Relaxed structures from a DFT study of an adlayer of atomic Al on Al/Ir-terminated IrAl(110)

They can include metastable forms and reference structures, such as a clean host or a free molecule. Learned potentials proposed many of the starting structures, and made any amorphous part.

A slab (Al42Ir32), relaxed in rev-vdW-DF2 with the first 32 atoms held:
74
Lattice="10.4141 0 0 -3.4714 9.8185 0 0 0 22.5" pbc="T T F"
Ir 0.868 1.227 6
Al 3.471 1.227 6
Ir 6.075 1.227 6
Al 8.678 1.227 6
Al 0 3.682 6
Ir 2.603 3.682 6
Al 5.207 3.682 6
Ir 7.81 3.682 6
Ir -0.868 6.136 6
Al 1.736 6.136 6
Ir 4.339 6.136 6
Al 6.943 6.136 6
Al -1.736 8.591 6
Ir 0.868 8.591 6
Al 3.471 8.591 6
Ir 6.075 8.591 6
Al 0 0 8.126
Ir 2.603 0 8.126
Al 5.207 0 8.126
Ir 7.81 0 8.126
Ir -0.868 2.455 8.126
Al 1.736 2.455 8.126
Ir 4.339 2.455 8.126
Al 6.943 2.455 8.126
Al -1.736 4.909 8.126
Ir 0.868 4.909 8.126
Al 3.471 4.909 8.126
Ir 6.075 4.909 8.126
Ir -2.603 7.364 8.126
Al 0 7.364 8.126
Ir 2.603 7.364 8.126
Al 5.207 7.364 8.126
Ir 0.878 1.243 10.229
Ir 6.072 1.219 10.245
Al 8.685 1.227 10.244
Al 0.014 3.694 10.241
Ir 2.611 3.674 10.245
Ir 7.811 3.684 10.242
Ir -0.873 6.144 10.224
Ir 0.868 8.585 10.247
Ir 6.074 8.577 10.239
Al 3.478 1.236 10.284
Al 5.209 3.667 10.289
Al 1.729 6.147 10.263
Ir 4.336 6.141 10.254
Al 6.927 6.122 10.268
Al -1.734 8.598 10.255
Al 3.461 8.585 10.279
Al 10.379 0.052 12.348
Al 3.481 4.893 12.297
Ir 7.837 0.011 12.38
Ir -0.822 2.497 12.384
Al 6.978 2.461 12.361
Ir 0.844 4.923 12.376
Al -1.747 4.964 12.369
Ir 7.773 7.363 12.382
Ir -0.934 9.779 12.382
Al 1.657 9.798 12.405
Al 1.79 2.432 12.482
Ir 4.396 2.434 12.46
Ir 6.092 4.886 12.487
Al -0.029 7.36 12.464
Ir 2.567 7.381 12.487
Al 5.158 7.367 12.455
Al -2.006 8.831 14.39
Al 8.586 1.421 14.466
Al -0.185 3.936 14.484
Al 2.207 5.606 14.479
Al 6.833 6.356 14.515
Al 3.195 8.789 14.545
Al 4.508 4.079 14.598
Al 5.62 1.564 14.685
Al 7.239 3.79 14.935
Al 5.796 8.762 15.256

A slab (Al44Ir32), relaxed in rev-vdW-DF2 with the first 32 atoms held:
76
Lattice="10.4141 0 0 -3.4714 9.8185 0 0 0 22.5" pbc="T T F"
Ir 0.868 1.227 6
Al 3.471 1.227 6
Ir 6.075 1.227 6
Al 8.678 1.227 6
Al 0 3.682 6
Ir 2.603 3.682 6
Al 5.207 3.682 6
Ir 7.81 3.682 6
Ir -0.868 6.136 6
Al 1.736 6.136 6
Ir 4.339 6.136 6
Al 6.943 6.136 6
Al -1.736 8.591 6
Ir 0.868 8.591 6
Al 3.471 8.591 6
Ir 6.075 8.591 6
Al 0 0 8.126
Ir 2.603 0 8.126
Al 5.207 0 8.126
Ir 7.81 0 8.126
Ir -0.868 2.455 8.126
Al 1.736 2.455 8.126
Ir 4.339 2.455 8.126
Al 6.943 2.455 8.126
Al -1.736 4.909 8.126
Ir 0.868 4.909 8.126
Al 3.471 4.909 8.126
Ir 6.075 4.909 8.126
Ir -2.603 7.364 8.126
Al 0 7.364 8.126
Ir 2.603 7.364 8.126
Al 5.207 7.364 8.126
Ir 0.868 1.227 10.248
Al 3.471 1.228 10.247
Ir 6.075 1.227 10.243
Al 8.678 1.227 10.247
Al 0 3.682 10.247
Ir 2.603 3.682 10.243
Al 5.207 3.682 10.247
Ir 7.811 3.682 10.248
Ir -0.868 6.136 10.243
Al 1.736 6.136 10.247
Ir 4.339 6.137 10.248
Al 6.943 6.137 10.247
Al -1.736 8.591 10.247
Ir 0.868 8.591 10.248
Al 3.471 8.591 10.247
Ir 6.075 8.591 10.243
Al 0.002 0.002 12.442
Ir 2.603 0 12.399
Ir 7.81 0 12.362
Ir -0.868 2.455 12.399
Al 1.734 2.453 12.442
Ir 4.339 2.455 12.361
Al 6.944 2.456 12.442
Ir 0.868 4.909 12.362
Al 3.473 4.911 12.442
Ir 6.075 4.909 12.399
Al 8.677 4.907 12.442
Ir -2.603 7.364 12.362
Al 0.001 7.366 12.442
Ir 2.604 7.364 12.399
Al 5.206 7.362 12.442
Al 1.734 9.816 12.442
Al 3.438 1.179 14.504
Al 8.714 1.276 14.505
Al -0.034 3.634 14.505
Al 5.241 3.729 14.504
Al 6.908 6.087 14.505
Al 1.769 6.185 14.505
Al 3.437 8.542 14.505
Al -1.7 8.641 14.505
Al 6.077 1.226 15.088
Al 2.603 3.682 15.088
Al -0.869 6.137 15.088
Al 6.075 8.59 15.087

A slab (Al44Ir32), relaxed in rev-vdW-DF2 with the first 32 atoms held:
76
Lattice="10.4141 0 0 -3.4714 9.8185 0 0 0 22.5" pbc="T T F"
Ir 0.868 1.227 6
Al 3.471 1.227 6
Ir 6.075 1.227 6
Al 8.678 1.227 6
Al 0 3.682 6
Ir 2.603 3.682 6
Al 5.207 3.682 6
Ir 7.81 3.682 6
Ir -0.868 6.136 6
Al 1.736 6.136 6
Ir 4.339 6.136 6
Al 6.943 6.136 6
Al -1.736 8.591 6
Ir 0.868 8.591 6
Al 3.471 8.591 6
Ir 6.075 8.591 6
Al 0 0 8.126
Ir 2.603 0 8.126
Al 5.207 0 8.126
Ir 7.81 0 8.126
Ir -0.868 2.455 8.126
Al 1.736 2.455 8.126
Ir 4.339 2.455 8.126
Al 6.943 2.455 8.126
Al -1.736 4.909 8.126
Ir 0.868 4.909 8.126
Al 3.471 4.909 8.126
Ir 6.075 4.909 8.126
Ir -2.603 7.364 8.126
Al 0 7.364 8.126
Ir 2.603 7.364 8.126
Al 5.207 7.364 8.126
Al 3.456 1.227 10.248
Ir 6.067 1.238 10.228
Ir 2.592 3.68 10.244
Ir 7.811 3.68 10.242
Ir 4.349 6.131 10.232
Ir 0.865 8.593 10.21
Al 3.486 8.6 10.231
Ir 0.865 1.231 10.26
Al 8.69 1.234 10.278
Al 0.007 3.671 10.301
Al 5.201 3.688 10.259
Ir -0.872 6.138 10.254
Al 1.732 6.116 10.26
Al 6.951 6.142 10.277
Al -1.735 8.584 10.28
Ir 6.09 8.59 10.254
Al -1.698 4.858 12.328
Ir 2.634 7.378 12.329
Ir 2.634 0.005 12.412
Ir 7.79 0.001 12.389
Ir 4.303 2.438 12.391
Al 6.912 2.422 12.363
Al 3.474 4.871 12.407
Ir 6.063 4.918 12.416
Al 5.23 7.348 12.384
Al 0.066 7.412 12.363
Al -3.411 9.796 12.394
Al 1.763 9.783 12.354
Ir 9.512 2.396 12.474
Al 1.697 2.485 12.484
Ir 0.886 4.962 12.451
Ir -2.585 7.346 12.501
Al 3.772 1.008 14.467
Al 5.38 3.464 14.497
Al 2.081 6.13 14.499
Al 3.614 8.415 14.461
Al 9.133 0.772 14.601
Al 7.319 5.658 14.6
Al -1.274 8.531 14.623
Al 8.313 3.189 14.695
Al -0.456 5.838 14.654
Al 6.504 8.117 14.894
Al 6.462 1.077 15.019
Al 4.736 5.962 15.031

A slab (Al44Ir32), relaxed in rev-vdW-DF2 with the first 32 atoms held:
76
Lattice="10.4141 0 0 -3.4714 9.8185 0 0 0 22.5" pbc="T T F"
Ir 0.868 1.227 6
Al 3.471 1.227 6
Ir 6.075 1.227 6
Al 8.678 1.227 6
Al 0 3.682 6
Ir 2.603 3.682 6
Al 5.207 3.682 6
Ir 7.81 3.682 6
Ir -0.868 6.136 6
Al 1.736 6.136 6
Ir 4.339 6.136 6
Al 6.943 6.136 6
Al -1.736 8.591 6
Ir 0.868 8.591 6
Al 3.471 8.591 6
Ir 6.075 8.591 6
Al 0 0 8.126
Ir 2.603 0 8.126
Al 5.207 0 8.126
Ir 7.81 0 8.126
Ir -0.868 2.455 8.126
Al 1.736 2.455 8.126
Ir 4.339 2.455 8.126
Al 6.943 2.455 8.126
Al -1.736 4.909 8.126
Ir 0.868 4.909 8.126
Al 3.471 4.909 8.126
Ir 6.075 4.909 8.126
Ir -2.603 7.364 8.126
Al 0 7.364 8.126
Ir 2.603 7.364 8.126
Al 5.207 7.364 8.126
Ir 6.085 1.232 10.229
Ir 2.594 3.68 10.223
Al 5.212 3.699 10.245
Ir -0.877 6.136 10.238
Al 1.726 6.137 10.224
Ir 4.344 6.141 10.221
Ir 0.86 8.587 10.217
Ir 0.86 1.226 10.257
Al 3.473 1.224 10.262
Al 8.69 1.225 10.304
Al -0.006 3.656 10.281
Ir 7.819 3.679 10.255
Al 6.948 6.145 10.284
Al -1.733 8.575 10.296
Al 3.476 8.605 10.252
Ir 6.079 8.603 10.259
Ir 2.544 7.366 12.327
Ir 2.685 0.049 12.39
Al 1.766 2.44 12.434
Al 6.971 2.438 12.359
Ir 4.362 2.509 12.351
Al -1.689 4.879 12.372
Ir 0.865 4.922 12.358
Al 3.466 4.901 12.373
Ir 6.046 4.924 12.423
Al 5.181 7.358 12.353
Al -3.363 9.781 12.408
Al 1.738 9.799 12.379
Ir 7.757 0 12.456
Ir 7.786 7.305 12.466
Al -0.048 7.392 12.466
Ir -0.846 2.395 12.559
Al 1.952 6.073 14.437
Al 3.671 1.092 14.475
Al 5.583 3.366 14.501
Al 3.641 8.244 14.515
Al 0.329 3.842 14.572
Al 7.472 5.622 14.636
Al 9.197 0.668 14.657
Al 6.657 8.066 14.709
Al 4.793 5.845 14.785
Al 6.511 0.915 14.939
Al 8.293 3.078 14.926
Al 3.016 3.629 15.049

A slab (Al44Ir32), relaxed in rev-vdW-DF2 with the first 32 atoms held:
76
Lattice="10.4141 0 0 -3.4714 9.8185 0 0 0 22.5" pbc="T T F"
Ir 0.868 1.227 6
Al 3.471 1.227 6
Ir 6.075 1.227 6
Al 8.678 1.227 6
Al 0 3.682 6
Ir 2.603 3.682 6
Al 5.207 3.682 6
Ir 7.81 3.682 6
Ir -0.868 6.136 6
Al 1.736 6.136 6
Ir 4.339 6.136 6
Al 6.943 6.136 6
Al -1.736 8.591 6
Ir 0.868 8.591 6
Al 3.471 8.591 6
Ir 6.075 8.591 6
Al 0 0 8.126
Ir 2.603 0 8.126
Al 5.207 0 8.126
Ir 7.81 0 8.126
Ir -0.868 2.455 8.126
Al 1.736 2.455 8.126
Ir 4.339 2.455 8.126
Al 6.943 2.455 8.126
Al -1.736 4.909 8.126
Ir 0.868 4.909 8.126
Al 3.471 4.909 8.126
Ir 6.075 4.909 8.126
Ir -2.603 7.364 8.126
Al 0 7.364 8.126
Ir 2.603 7.364 8.126
Al 5.207 7.364 8.126
Ir 0.871 1.227 10.23
Ir 6.077 1.222 10.235
Ir 2.602 3.682 10.231
Ir 7.809 3.687 10.235
Ir -0.865 6.136 10.231
Ir 4.341 6.131 10.235
Ir 0.866 8.591 10.231
Ir 6.074 8.596 10.235
Al 3.466 1.222 10.26
Al 8.672 1.224 10.284
Al 0.007 3.686 10.26
Al 5.214 3.685 10.284
Al 1.729 6.131 10.26
Al 6.936 6.133 10.284
Al -1.728 8.596 10.259
Al 3.479 8.595 10.284
Al 10.393 0.032 12.382
Ir 4.314 2.43 12.382
Ir -0.841 2.478 12.381
Al 1.737 2.453 12.434
Al 6.944 2.455 12.376
Ir 0.867 4.908 12.421
Al 3.494 4.876 12.384
Al 8.655 4.942 12.383
Ir 2.579 7.338 12.382
Ir -2.576 7.388 12.38
Al 0.001 7.363 12.433
Al 5.209 7.364 12.375
Ir -0.867 9.817 12.42
Al 1.76 9.785 12.383
Ir 7.812 -0.001 12.451
Ir 6.074 4.909 12.451
Al 3.825 0.768 14.564
Al -0.356 4.133 14.563
Al 2.081 5.679 14.565
Al -2.087 9.049 14.564
Al 9.47 1.541 14.739
Al 4.416 3.359 14.743
Al 7.709 6.462 14.738
Al 2.685 8.269 14.743
Al 6.775 1.004 14.797
Al 7.107 3.907 14.8
Al 5.017 5.917 14.797
Al 5.38 8.809 14.8

A slab (Al46Ir32), relaxed in rev-vdW-DF2 with the first 32 atoms held:
78
Lattice="10.4141 0 0 -3.4714 9.8185 0 0 0 22.5" pbc="T T F"
Ir 0.868 1.227 6
Al 3.471 1.227 6
Ir 6.075 1.227 6
Al 8.678 1.227 6
Al 0 3.682 6
Ir 2.603 3.682 6
Al 5.207 3.682 6
Ir 7.81 3.682 6
Ir -0.868 6.136 6
Al 1.736 6.136 6
Ir 4.339 6.136 6
Al 6.943 6.136 6
Al -1.736 8.591 6
Ir 0.868 8.591 6
Al 3.471 8.591 6
Ir 6.075 8.591 6
Al 0 0 8.126
Ir 2.603 0 8.126
Al 5.207 0 8.126
Ir 7.81 0 8.126
Ir -0.868 2.455 8.126
Al 1.736 2.455 8.126
Ir 4.339 2.455 8.126
Al 6.943 2.455 8.126
Al -1.736 4.909 8.126
Ir 0.868 4.909 8.126
Al 3.471 4.909 8.126
Ir 6.075 4.909 8.126
Ir -2.603 7.364 8.126
Al 0 7.364 8.126
Ir 2.603 7.364 8.126
Al 5.207 7.364 8.126
Ir 6.071 1.226 10.226
Ir 2.595 3.678 10.244
Al 5.213 3.69 10.237
Ir 7.819 3.688 10.236
Ir 4.335 6.135 10.226
Ir 0.859 8.588 10.244
Al 3.478 8.599 10.237
Ir 6.083 8.597 10.236
Ir 0.872 1.23 10.259
Al 3.465 1.201 10.273
Al 8.683 1.235 10.26
Al 0.009 3.683 10.291
Ir -0.864 6.139 10.259
Al 1.729 6.11 10.273
Al 6.947 6.145 10.26
Al -1.727 8.592 10.291
Ir 7.801 0.008 12.388
Al 1.798 2.415 12.388
Ir 4.369 2.45 12.358
Al 6.944 2.432 12.365
Ir 9.508 2.463 12.45
Al -1.697 4.906 12.355
Al 3.496 4.87 12.414
Ir 6.065 4.917 12.389
Al 0.062 7.324 12.387
Al 5.208 7.342 12.365
Ir 2.633 7.36 12.358
Ir 7.772 7.372 12.45
Al -3.433 9.815 12.355
Al 1.761 9.78 12.414
Ir 0.908 4.864 12.532
Ir -0.828 9.773 12.531
Al 9.08 0.851 14.54
Al 3.816 1.271 14.537
Al 5.383 3.541 14.486
Al 7.344 5.76 14.54
Al 2.08 6.181 14.537
Al 3.648 8.451 14.486
Al 0.569 3.144 14.667
Al -1.167 8.053 14.667
Al 8.293 3.29 14.789
Al 6.557 8.199 14.788
Al 1.356 0.616 14.972
Al -0.38 5.526 14.974
Al 6.491 1.101 15.097
Al 4.755 6.009 15.094

A slab (Al46Ir32), relaxed in rev-vdW-DF2 with the first 32 atoms held:
78
Lattice="10.4141 0 0 -3.4714 9.8185 0 0 0 22.5" pbc="T T F"
Ir 0.868 1.227 6
Al 3.471 1.227 6
Ir 6.075 1.227 6
Al 8.678 1.227 6
Al 0 3.682 6
Ir 2.603 3.682 6
Al 5.207 3.682 6
Ir 7.81 3.682 6
Ir -0.868 6.136 6
Al 1.736 6.136 6
Ir 4.339 6.136 6
Al 6.943 6.136 6
Al -1.736 8.591 6
Ir 0.868 8.591 6
Al 3.471 8.591 6
Ir 6.075 8.591 6
Al 0 0 8.126
Ir 2.603 0 8.126
Al 5.207 0 8.126
Ir 7.81 0 8.126
Ir -0.868 2.455 8.126
Al 1.736 2.455 8.126
Ir 4.339 2.455 8.126
Al 6.943 2.455 8.126
Al -1.736 4.909 8.126
Ir 0.868 4.909 8.126
Al 3.471 4.909 8.126
Ir 6.075 4.909 8.126
Ir -2.603 7.364 8.126
Al 0 7.364 8.126
Ir 2.603 7.364 8.126
Al 5.207 7.364 8.126
Ir 0.883 1.217 10.232
Al 8.67 1.219 10.241
Al 0.005 3.693 10.241
Ir 2.61 3.677 10.235
Ir 7.799 3.691 10.243
Al 1.727 6.128 10.241
Ir 4.354 6.126 10.232
Ir 0.856 8.599 10.243
Al 3.476 8.602 10.241
Ir 6.081 8.587 10.235
Al 3.474 1.218 10.289
Ir 6.062 1.236 10.25
Al 5.217 3.683 10.289
Ir -0.88 6.145 10.251
Al 6.945 6.127 10.289
Al -1.726 8.592 10.289
Ir -0.867 2.454 12.328
Ir 2.604 7.363 12.328
Al 0.028 0.003 12.363
Al 1.742 2.427 12.364
Al 6.978 2.426 12.418
Ir 4.314 2.473 12.439
Al -1.697 4.886 12.419
Ir 0.873 4.905 12.4
Al 3.499 4.912 12.364
Al 0.035 7.335 12.419
Al 5.214 7.337 12.363
Ir 7.785 7.382 12.44
Al 1.774 9.795 12.418
Ir 4.344 9.815 12.399
Ir 6.098 4.892 12.523
Ir -0.844 9.802 12.523
Al 8.987 1.172 14.494
Al 0.154 3.41 14.494
Al 2.042 6.082 14.495
Al 3.626 8.319 14.494
Al 3.931 0.942 14.63
Al 5.629 3.344 14.63
Al 7.403 5.848 14.631
Al -1.31 8.253 14.631
Al 2.948 3.438 14.755
Al 6.422 8.346 14.754
Al 1.296 0.923 14.928
Al 4.768 5.834 14.928
Al 6.523 0.911 15.203
Al -0.421 5.819 15.211

A slab (Al46Ir32), relaxed in rev-vdW-DF2 with the first 32 atoms held:
78
Lattice="10.4141 0 0 -3.4714 9.8185 0 0 0 22.5" pbc="T T F"
Ir 0.868 1.227 6
Al 3.471 1.227 6
Ir 6.075 1.227 6
Al 8.678 1.227 6
Al 0 3.682 6
Ir 2.603 3.682 6
Al 5.207 3.682 6
Ir 7.81 3.682 6
Ir -0.868 6.136 6
Al 1.736 6.136 6
Ir 4.339 6.136 6
Al 6.943 6.136 6
Al -1.736 8.591 6
Ir 0.868 8.591 6
Al 3.471 8.591 6
Ir 6.075 8.591 6
Al 0 0 8.126
Ir 2.603 0 8.126
Al 5.207 0 8.126
Ir 7.81 0 8.126
Ir -0.868 2.455 8.126
Al 1.736 2.455 8.126
Ir 4.339 2.455 8.126
Al 6.943 2.455 8.126
Al -1.736 4.909 8.126
Ir 0.868 4.909 8.126
Al 3.471 4.909 8.126
Ir 6.075 4.909 8.126
Ir -2.603 7.364 8.126
Al 0 7.364 8.126
Ir 2.603 7.364 8.126
Al 5.207 7.364 8.126
Ir 6.074 1.226 10.244
Ir 2.605 3.67 10.229
Ir 7.812 3.683 10.244
Ir -0.881 6.139 10.227
Al 1.743 6.131 10.224
Ir 4.351 6.139 10.229
Ir 0.861 8.603 10.227
Ir 0.872 1.218 10.258
Al 3.47 1.219 10.286
Al 8.683 1.224 10.284
Al -0.005 3.665 10.262
Al 5.204 3.684 10.262
Al 6.95 6.14 10.286
Al -1.728 8.586 10.299
Al 3.486 8.601 10.262
Ir 6.085 8.591 10.258
Ir 0.896 4.899 12.347
Al 0.02 7.35 12.302
Ir 2.622 7.341 12.347
Al 1.758 2.437 12.392
Al 6.965 2.439 12.356
Ir 4.328 2.484 12.415
Al -1.682 4.889 12.382
Al 3.472 4.909 12.401
Ir 6.043 4.91 12.414
Al 5.231 7.348 12.392
Al -3.414 9.778 12.358
Al 1.773 9.775 12.382
Ir 2.648 0 12.521
Ir 7.816 0.008 12.471
Ir 9.54 2.446 12.471
Ir -2.589 7.322 12.521
Al 5.615 3.394 14.525
Al 0.418 3.676 14.549
Al 1.321 6.429 14.458
Al 3.616 8.199 14.55
Al 9.274 0.807 14.614
Al 4.084 0.989 14.63
Al 7.371 5.639 14.63
Al -0.947 8.034 14.696
Al 1.516 0.759 14.85
Al 6.732 8.136 14.85
Al 6.708 0.91 14.923
Al 8.321 3.192 14.923
Al 3.013 3.428 14.889
Al 4.714 5.835 14.89

A slab (Al46Ir32), relaxed in rev-vdW-DF2 with the first 32 atoms held:
78
Lattice="10.4141 0 0 -3.4714 9.8185 0 0 0 22.5" pbc="T T F"
Ir 0.868 1.227 6
Al 3.471 1.227 6
Ir 6.075 1.227 6
Al 8.678 1.227 6
Al 0 3.682 6
Ir 2.603 3.682 6
Al 5.207 3.682 6
Ir 7.81 3.682 6
Ir -0.868 6.136 6
Al 1.736 6.136 6
Ir 4.339 6.136 6
Al 6.943 6.136 6
Al -1.736 8.591 6
Ir 0.868 8.591 6
Al 3.471 8.591 6
Ir 6.075 8.591 6
Al 0 0 8.126
Ir 2.603 0 8.126
Al 5.207 0 8.126
Ir 7.81 0 8.126
Ir -0.868 2.455 8.126
Al 1.736 2.455 8.126
Ir 4.339 2.455 8.126
Al 6.943 2.455 8.126
Al -1.736 4.909 8.126
Ir 0.868 4.909 8.126
Al 3.471 4.909 8.126
Ir 6.075 4.909 8.126
Ir -2.603 7.364 8.126
Al 0 7.364 8.126
Ir 2.603 7.364 8.126
Al 5.207 7.364 8.126
Ir 6.075 1.236 10.242
Ir 2.595 3.676 10.24
Ir -0.876 6.133 10.243
Al 1.728 6.123 10.241
Ir 4.349 6.129 10.219
Ir 0.866 8.592 10.222
Al 3.482 8.602 10.24
Ir 6.079 8.601 10.239
Ir 0.865 1.229 10.256
Al 3.48 1.227 10.269
Al 8.691 1.234 10.288
Al -0.003 3.668 10.289
Al 5.205 3.679 10.27
Ir 7.816 3.678 10.255
Al 6.945 6.139 10.27
Al -1.732 8.583 10.269
Ir 2.607 7.362 12.32
Ir 7.798 0.011 12.41
Al 1.773 2.406 12.402
Al 6.968 2.432 12.374
Ir 4.332 2.461 12.433
Al -1.708 4.891 12.374
Ir 0.853 4.918 12.413
Al 3.473 4.897 12.36
Ir 6.056 4.923 12.419
Al 0.042 7.353 12.4
Al 5.22 7.366 12.359
Ir 7.802 7.368 12.434
Al -3.412 9.8 12.401
Ir -0.821 9.786 12.417
Al 1.76 9.783 12.403
Ir -0.844 2.437 12.547
Al 2.039 6.101 14.489
Al 3.61 8.319 14.486
Al 9.101 0.781 14.623
Al 3.71 0.929 14.575
Al 0.558 3.426 14.625
Al 5.708 3.437 14.578
Al 7.34 5.742 14.582
Al -1.368 8.464 14.575
Al 4.736 5.856 14.835
Al 3.146 3.513 14.891
Al 6.419 8.133 14.887
Al 6.457 0.947 14.972
Al 8.403 3.258 14.951
Al -0.476 5.866 14.959

A slab (Al48Ir32), relaxed in rev-vdW-DF2 with the first 32 atoms held:
80
Lattice="10.4141 0 0 -3.4714 9.8185 0 0 0 22.5" pbc="T T F"
Ir 0.868 1.227 6
Al 3.471 1.227 6
Ir 6.075 1.227 6
Al 8.678 1.227 6
Al 0 3.682 6
Ir 2.603 3.682 6
Al 5.207 3.682 6
Ir 7.81 3.682 6
Ir -0.868 6.136 6
Al 1.736 6.136 6
Ir 4.339 6.136 6
Al 6.943 6.136 6
Al -1.736 8.591 6
Ir 0.868 8.591 6
Al 3.471 8.591 6
Ir 6.075 8.591 6
Al 0 0 8.126
Ir 2.603 0 8.126
Al 5.207 0 8.126
Ir 7.81 0 8.126
Ir -0.868 2.455 8.126
Al 1.736 2.455 8.126
Ir 4.339 2.455 8.126
Al 6.943 2.455 8.126
Al -1.736 4.909 8.126
Ir 0.868 4.909 8.126
Al 3.471 4.909 8.126
Ir 6.075 4.909 8.126
Ir -2.603 7.364 8.126
Al 0 7.364 8.126
Ir 2.603 7.364 8.126
Al 5.207 7.364 8.126
Ir 0.868 1.227 10.241
Ir 6.075 1.227 10.24
Ir 2.604 3.682 10.241
Ir 7.811 3.682 10.241
Ir -0.867 6.136 10.241
Ir 4.339 6.136 10.241
Ir 0.868 8.591 10.241
Ir 6.075 8.591 10.241
Al 3.467 1.23 10.271
Al 8.674 1.23 10.271
Al -0.004 3.685 10.271
Al 5.203 3.685 10.271
Al 1.731 6.139 10.271
Al 6.938 6.139 10.271
Al -1.74 8.594 10.271
Al 3.467 8.594 10.271
Al 5.175 0.023 12.345
Al 10.382 0.023 12.345
Al 1.703 2.478 12.345
Al 6.91 2.478 12.345
Al 3.439 4.932 12.345
Al 8.646 4.932 12.345
Al -0.032 7.386 12.345
Al 5.175 7.386 12.345
Ir 2.605 -0.001 12.449
Ir 7.812 -0.001 12.449
Ir -0.867 2.454 12.449
Ir 4.34 2.453 12.449
Ir 0.869 4.909 12.449
Ir 6.076 4.908 12.449
Ir -2.602 7.363 12.449
Ir 2.605 7.363 12.449
Al 2.876 1.649 14.607
Al 8.084 1.647 14.606
Al -0.595 4.102 14.607
Al 4.612 4.102 14.607
Al 1.142 6.557 14.607
Al 6.349 6.556 14.606
Al -2.329 9.011 14.606
Al 2.878 9.012 14.605
Al 0.236 1.674 14.867
Al 5.442 1.674 14.867
Al 1.971 4.129 14.867
Al 7.178 4.128 14.867
Al -1.499 6.583 14.868
Al 3.708 6.584 14.867
Al 0.236 9.038 14.867
Al 5.444 9.038 14.867

A slab (Al48Ir32), relaxed in rev-vdW-DF2 with the first 32 atoms held:
80
Lattice="10.4141 0 0 -3.4714 9.8185 0 0 0 22.5" pbc="T T F"
Ir 0.868 1.227 6
Al 3.471 1.227 6
Ir 6.075 1.227 6
Al 8.678 1.227 6
Al 0 3.682 6
Ir 2.603 3.682 6
Al 5.207 3.682 6
Ir 7.81 3.682 6
Ir -0.868 6.136 6
Al 1.736 6.136 6
Ir 4.339 6.136 6
Al 6.943 6.136 6
Al -1.736 8.591 6
Ir 0.868 8.591 6
Al 3.471 8.591 6
Ir 6.075 8.591 6
Al 0 0 8.126
Ir 2.603 0 8.126
Al 5.207 0 8.126
Ir 7.81 0 8.126
Ir -0.868 2.455 8.126
Al 1.736 2.455 8.126
Ir 4.339 2.455 8.126
Al 6.943 2.455 8.126
Al -1.736 4.909 8.126
Ir 0.868 4.909 8.126
Al 3.471 4.909 8.126
Ir 6.075 4.909 8.126
Ir -2.603 7.364 8.126
Al 0 7.364 8.126
Ir 2.603 7.364 8.126
Al 5.207 7.364 8.126
Ir 6.085 1.225 10.226
Ir 2.593 3.685 10.225
Ir 4.35 6.134 10.226
Ir 0.857 8.594 10.225
Ir 0.86 1.228 10.252
Al 3.46 1.216 10.251
Al 8.682 1.225 10.293
Al -0.004 3.684 10.293
Al 5.218 3.693 10.251
Ir 7.818 3.682 10.252
Ir -0.876 6.137 10.252
Al 1.725 6.125 10.251
Al 6.946 6.135 10.293
Al -1.74 8.594 10.293
Al 3.482 8.603 10.251
Ir 6.082 8.591 10.252
Ir 4.338 2.455 12.334
Ir 2.603 7.364 12.334
Al -0.001 0 12.382
Al 5.206 0 12.353
Al 6.947 2.426 12.353
Al 1.73 2.485 12.352
Al -1.736 4.91 12.382
Al 3.47 4.909 12.353
Al 5.211 7.335 12.353
Al -0.006 7.394 12.352
Ir 2.621 0.024 12.461
Ir -0.868 2.455 12.47
Ir 0.885 4.933 12.461
Ir 6.056 4.887 12.462
Ir -2.604 7.364 12.47
Ir 4.32 9.796 12.462
Al 3.301 1.621 14.548
Al 1.565 6.531 14.548
Al 5.379 3.285 14.55
Al 3.643 8.194 14.55
Al 6.307 0.822 14.811
Al 0.444 2.175 14.835
Al 8.233 2.732 14.836
Al 2.37 4.084 14.814
Al 4.572 5.731 14.811
Al -1.292 7.084 14.835
Al 6.497 7.641 14.836
Al 0.635 8.993 14.814
Al 8.985 0.241 14.86
Al -0.307 4.665 14.859
Al 7.249 5.151 14.86
Al -2.043 9.574 14.859

A slab (Al48Ir32), relaxed in rev-vdW-DF2 with the first 32 atoms held:
80
Lattice="10.4141 0 0 -3.4714 9.8185 0 0 0 22.5" pbc="T T F"
Ir 0.868 1.227 6
Al 3.471 1.227 6
Ir 6.075 1.227 6
Al 8.678 1.227 6
Al 0 3.682 6
Ir 2.603 3.682 6
Al 5.207 3.682 6
Ir 7.81 3.682 6
Ir -0.868 6.136 6
Al 1.736 6.136 6
Ir 4.339 6.136 6
Al 6.943 6.136 6
Al -1.736 8.591 6
Ir 0.868 8.591 6
Al 3.471 8.591 6
Ir 6.075 8.591 6
Al 0 0 8.126
Ir 2.603 0 8.126
Al 5.207 0 8.126
Ir 7.81 0 8.126
Ir -0.868 2.455 8.126
Al 1.736 2.455 8.126
Ir 4.339 2.455 8.126
Al 6.943 2.455 8.126
Al -1.736 4.909 8.126
Ir 0.868 4.909 8.126
Al 3.471 4.909 8.126
Ir 6.075 4.909 8.126
Ir -2.603 7.364 8.126
Al 0 7.364 8.126
Ir 2.603 7.364 8.126
Al 5.207 7.364 8.126
Ir 6.085 1.225 10.225
Ir 2.593 3.684 10.226
Ir 4.35 6.134 10.226
Ir 0.857 8.594 10.226
Ir 0.861 1.227 10.251
Al 3.461 1.216 10.251
Al 8.682 1.226 10.293
Al -0.004 3.683 10.293
Al 5.217 3.694 10.251
Ir 7.817 3.682 10.251
Ir -0.875 6.136 10.251
Al 1.724 6.125 10.251
Al 6.946 6.135 10.293
Al -1.739 8.593 10.293
Al 3.483 8.603 10.251
Ir 6.082 8.591 10.252
Ir 4.339 2.455 12.334
Ir 2.603 7.364 12.334
Al 0 0 12.381
Al 5.207 0 12.351
Al 6.948 2.427 12.352
Al 1.731 2.483 12.352
Al -1.735 4.91 12.381
Al 3.471 4.91 12.352
Al 5.212 7.336 12.353
Al -0.006 7.392 12.353
Ir 2.621 0.021 12.462
Ir -0.868 2.455 12.47
Ir 0.885 4.931 12.461
Ir 6.057 4.889 12.462
Ir -2.604 7.364 12.47
Ir 4.322 9.798 12.462
Al 5.381 3.287 14.546
Al 3.642 8.195 14.549
Al 3.298 1.628 14.55
Al 1.563 6.536 14.55
Al 6.307 0.824 14.81
Al 0.443 2.179 14.836
Al 8.236 2.732 14.836
Al 2.371 4.09 14.811
Al 4.573 5.734 14.81
Al -1.291 7.089 14.839
Al 6.502 7.643 14.835
Al 0.635 8.999 14.809
Al 8.986 0.242 14.86
Al -0.308 4.669 14.862
Al 7.252 5.152 14.86
Al -2.042 9.58 14.865
